Relaxed surfaces of PrInO3 (Pnma)

Miller indices refer to the conventional cell with roughly a = 6.0 Å, b = 8.2 Å, c = 5.7 Å. A slab's termination, or an adsorbate's site, needn't be the most stable one. Unless it was free, the lattice is the bulk crystal's, which may come from another functional.

A (121) slab (16 In, 48 O and 16 Pr atoms), relaxed in r2SCAN:
80
Lattice="8.229 0 0 -0.3974 11.6143 0 0 0 26.7642" pbc="T T F"
O 4.044 1.954 8.044
O 8.074 3.711 8.117
O -0.321 9.64 8.083
O 4.167 7.85 8.197
O 2.141 5.452 8.35
Pr 2.128 3.077 8.801
Pr 6.044 3.007 8.948
In 0.14 5.584 8.996
In -0.174 11.429 9.045
In 4.333 0.17 9.083
In 4.025 5.99 9.118
Pr 2.13 8.679 9.142
O 6.469 0.654 9.177
Pr 6.244 8.505 9.18
O 1.992 11.001 9.197
O 6.186 5.756 9.399
O 0.212 7.496 9.941
O 3.896 4.059 10.095
O 0.889 1.582 10.193
O 4.59 9.984 10.151
O 3.281 7.11 10.77
O 0.551 4.671 10.888
O 7.746 10.47 10.943
O 4.086 1.037 11.031
O 6.396 2.894 11.271
Pr 6.289 0.177 11.709
O 6.156 7.955 11.701
Pr 2.045 0.087 11.788
In 0.231 2.844 11.92
Pr 6.662 5.629 11.908
In -0.045 8.642 11.931
In 4.137 8.72 11.891
O 2.022 9.339 11.941
In 4.346 2.944 11.953
Pr 2.318 5.562 12.223
O 2.283 2.977 12.586
O 4.619 4.888 12.876
O 8.113 1.044 13.002
O 0.479 6.859 13.003
O 4.779 10.326 13.195
O 7.763 4.159 13.569
O 4.826 1.826 13.762
O 3.835 7.625 13.761
O -0.306 9.596 13.889
O 2.03 11.507 14.178
Pr 1.995 8.922 14.542
In 4.48 0.026 14.845
O 2.291 5.145 14.823
In 4.358 5.842 14.833
In -0.033 11.54 14.811
In 0.176 5.764 14.873
Pr 5.88 8.856 14.856
Pr 2.666 2.783 14.976
Pr 6.65 2.693 15.055
O 6.386 6.53 15.063
O 6.146 11.59 15.494
O 0.624 1.833 15.733
O 4.797 4.014 15.821
O 3.762 9.813 15.877
O 1.032 7.374 15.994
O 3.821 1.287 16.572
O 7.953 4.501 16.613
O 0.417 10.425 16.669
O 4.101 6.988 16.823
O 6.356 8.728 17.365
O 6.471 2.215 17.587
O 2.321 3.483 17.568
Pr 2.183 5.805 17.623
Pr 6.298 5.98 17.584
In 0.289 8.494 17.646
In 0.377 2.7 17.681
In 4.488 3.055 17.719
In 4.173 8.9 17.768
Pr 6.498 11.477 17.817
Pr 2.186 11.407 17.963
O 2.172 9.032 18.414
O 0.146 6.634 18.567
O 4.468 10.774 18.647
O 0.666 0.916 18.72
O 4.634 4.844 18.681

A (100) slab (8 In, 24 O and 8 Pr atoms), relaxed in r2SCAN:
40
Lattice="5.6765 0 0 0 8.2057 0 0 0 26.8453" pbc="T T F"
O 0.909 4.25 8.093
O 0.909 8.058 8.093
O 3.525 6.154 8.6
Pr 0.15 2.051 8.72
In 2.769 4.23 9.027
In 2.769 8.078 9.027
O 2.43 2.051 9.105
Pr 0.084 6.154 9.178
O 4.519 0.514 10.099
O 4.519 3.589 10.099
O 1.796 4.596 10.875
O 1.796 7.713 10.875
Pr 2.994 2.051 11.529
O 4.985 6.154 11.579
In 5.666 4.141 11.902
In 5.666 8.167 11.902
O 0.642 2.051 12.05
Pr 2.747 6.154 12.39
O 3.953 0.498 13.102
O 3.953 3.605 13.102
O 1.115 4.6 13.743
O 1.115 7.708 13.743
Pr 5.585 2.051 14.455
O 3.48 6.154 14.795
In 2.828 0.038 14.943
In 2.828 4.065 14.943
O 2.147 2.051 15.266
Pr 0.155 6.154 15.316
O 4.634 0.493 15.971
O 4.634 3.61 15.971
O 1.681 4.617 16.746
O 1.681 7.692 16.746
Pr 2.922 2.051 17.667
O 5.268 6.154 17.74
In 5.607 0.128 17.818
In 5.607 3.975 17.818
Pr 2.988 6.154 18.125
O 0.687 2.051 18.245
O 3.747 0.147 18.752
O 3.747 3.956 18.752

A (001) slab (8 In, 24 O and 8 Pr atoms), relaxed in r2SCAN:
40
Lattice="5.9576 0 0 0 8.2057 0 0 0 28.4108" pbc="T T F"
O 3.986 4.178 9.111
O 3.986 8.13 9.111
O 0.524 2.051 9.18
Pr 2.851 2.051 9.552
Pr 2.935 6.154 9.853
In 5.895 0.085 9.95
In 5.895 4.018 9.95
O 0.522 6.154 10.07
O 1.87 0.463 11.066
O 1.87 3.64 11.066
O 5.11 0.344 11.872
O 5.11 3.759 11.872
O 3.476 6.154 12.044
Pr 0.563 2.051 12.704
In 3.187 0.013 12.752
In 3.187 4.09 12.752
Pr 5.819 6.154 12.893
O 2.899 2.051 13.427
O 1.451 4.68 13.932
O 1.451 7.629 13.932
O 4.43 4.68 14.479
O 4.43 7.629 14.479
O 5.877 2.051 14.984
Pr 2.84 6.154 15.518
In 0.208 0.013 15.659
Pr 3.542 2.051 15.707
In 0.208 4.09 15.659
O 0.497 6.154 16.367
O 2.131 0.344 16.539
O 2.131 3.759 16.539
O 4.849 0.463 17.345
O 4.849 3.64 17.345
O 3.5 6.154 18.34
In 2.916 0.085 18.461
In 2.916 4.018 18.461
Pr 5.914 6.154 18.557
Pr 5.829 2.051 18.859
O 3.503 2.051 19.23
O 1.007 4.178 19.3
O 1.007 8.13 19.3

A (120) slab (16 In, 48 O and 16 Pr atoms), relaxed in r2SCAN:
80
Lattice="5.6765 0 0 0 14.4674 0 0 0 28.5981" pbc="T T F"
O 3.8 13.062 7.817
O 1.663 6.039 8.064
O 4.213 9.013 8.344
Pr 2.878 11.026 8.275
In 2.888 0.231 8.523
O 5.101 4.058 8.608
In 2.923 7.504 8.613
O 0.666 11.239 8.62
Pr 2.871 4.108 8.734
O 1.866 1.938 8.859
O 4.55 0.83 9.637
O 1.566 8.486 9.847
In 0.043 2.579 9.941
Pr 5.503 13.088 9.89
O 3.593 6.08 10.039
In 5.578 9.781 9.985
Pr 0.23 6.245 10.065
O 2.09 13.674 10.221
O 3.889 11.147 10.325
O 1.273 4.287 10.727
O 4.002 3.285 11.224
O 4.899 8.372 11.48
O 1.049 10.989 11.52
Pr 2.973 1.154 11.645
In 2.771 12.269 11.808
O 0.683 1.655 11.861
In 2.901 5.051 11.856
Pr 2.647 8.93 12.006
O 4.562 13.468 12.034
O 1.694 6.781 12.383
O 4.554 5.685 12.989
Pr 5.604 3.542 13.237
O 1.787 13.551 13.181
O 3.444 10.835 13.295
In 0.029 0.246 13.409
In 5.6 7.489 13.382
Pr 0.028 11.38 13.63
O 3.993 1.504 13.747
O 2.183 4.087 13.663
O 1.021 9.239 14.087
O 3.859 8.187 14.511
O 1.155 1.455 14.851
O 5.022 13.338 14.935
Pr 2.866 6.046 14.968
In 2.867 2.712 15.189
In 2.762 9.937 15.216
O 0.605 6.591 15.303
O 4.626 3.874 15.417
Pr 2.766 13.883 15.361
O 1.715 11.741 15.609
O 4.532 10.644 16.216
O 1.724 3.958 16.564
Pr 5.485 8.495 16.592
O 3.521 1.303 16.737
In 0.062 12.375 16.743
In 5.61 5.157 16.79
Pr 0.135 1.804 16.954
O 3.887 6.437 17.078
O 2.061 9.054 17.118
O 1.164 14.14 17.374
O 4.111 13.138 17.871
O 1.051 6.278 18.273
O 4.929 3.752 18.377
Pr 3.068 11.18 18.533
In 2.739 7.644 18.613
O 0.755 11.345 18.559
In 2.881 0.379 18.657
Pr 2.665 4.337 18.708
O 4.405 8.939 18.751
O 1.712 2.128 18.961
O 4.705 1.02 19.739
Pr 0.033 13.318 19.864
O 3.504 6.186 19.978
In 0.085 9.922 19.985
O 2.262 13.367 19.99
In 0.05 2.727 20.075
Pr 0.04 6.4 20.323
O 1.375 8.412 20.254
O 4.501 11.387 20.534
O 0.961 4.364 20.781
